Relaxed structures: bilayer Li2Pt(OH)6

The layers stand free in vacuum.

One layer alone (6 H, 2 Li, 6 O and 1 Pt atoms), relaxed in r2SCAN+rVV10:
15
Lattice="5.2978 0 0 -2.6489 4.588 0 0 0 22.68" pbc="T T F"
H 0.125 1.622 11.778
H -1.307 3.669 11.778
H 1.182 3.885 11.778
O 0.771 1.487 12.48
O -1.746 3.177 12.48
O 0.976 4.512 12.48
Li 2.649 1.529 13.236
Pt 0 0 13.581
Li 0 3.059 13.92
O 1.673 0.076 14.681
O 4.396 1.411 14.681
O 1.878 3.101 14.681
H 1.468 0.702 15.384
H 3.956 0.92 15.384
H 2.523 2.966 15.384
